Relaxed point defects in AlSiTe (R-3m)

Each is one defect in a periodic cell, named by the atoms that it adds and removes. Nearby atoms may have rearranged, and its site needn't be the most stable one. Unless it was free, the lattice is the bulk crystal's, which may come from another functional.

One Al vacancy (Al19Si20Te20), relaxed in r2SCAN+rVV10:
59
Lattice="9.9834 -3.4584 0 -13.9768 5.7639 -11.7827 19.9668 6.9167 0" pbc="T T T"
Te 0.024 4.602 -9.966
Te 4.024 4.638 -9.987
Te -1.999 8.025 -9.992
Te 5.987 8.076 -9.974
Te 9.992 8.061 -9.992
Te 8.022 11.53 -9.982
Te -4.013 4.601 -9.932
Te 1.993 8.072 -9.937
Te 13.982 8.104 -9.934
Te -7.871 4.56 -9.845
Al -1.989 3.461 -8.695
Al 2.045 3.471 -8.694
Al 5.983 3.461 -8.657
Al -0.008 6.902 -8.658
Al 3.999 6.926 -8.658
Al 7.99 6.884 -8.734
Al 11.979 6.928 -8.664
Al 15.993 6.934 -8.703
Al 10.01 10.36 -8.683
Al -5.881 3.406 -8.482
Si -1.926 3.481 -6.265
Si 2.079 3.466 -6.267
Si 8 6.866 -6.3
Si 16.008 6.871 -6.269
Si 20.017 6.908 -6.254
Si 6 3.455 -6.212
Si 9.985 3.456 -6.211
Si 3.998 6.937 -6.212
Si 12 6.931 -6.226
Si 4.125 -0.06 -6
Si 0.077 2.332 -5.626
Si 18.001 5.701 -5.633
Si 7.991 2.311 -5.465
Si 11.989 2.304 -5.514
Si 5.993 5.77 -5.514
Si 9.995 5.772 -5.52
Si 13.988 5.783 -5.477
Si -3.76 2.189 -5.422
Si 4.027 2.306 -5.435
Si 21.993 5.757 -5.443
Al -0.153 2.372 -3.219
Al 17.825 5.889 -3.228
Al 11.877 2.365 -3.073
Al 15.918 2.385 -3.064
Al 9.883 5.897 -3.074
Al 7.798 2.313 -3.007
Al 3.954 2.351 -2.979
Al 21.96 5.774 -2.996
Al 13.894 5.937 -3.016
Te -2.681 1.56 -2.898
Te 1.798 1.232 -1.841
Te 9.875 1.162 -1.826
Te 17.913 1.222 -1.81
Te 13.89 1.264 -1.795
Te 11.875 4.691 -1.834
Te 15.915 4.716 -1.822
Te 19.791 4.796 -1.837
Te 5.865 1.186 -1.736
Te 23.897 4.698 -1.72
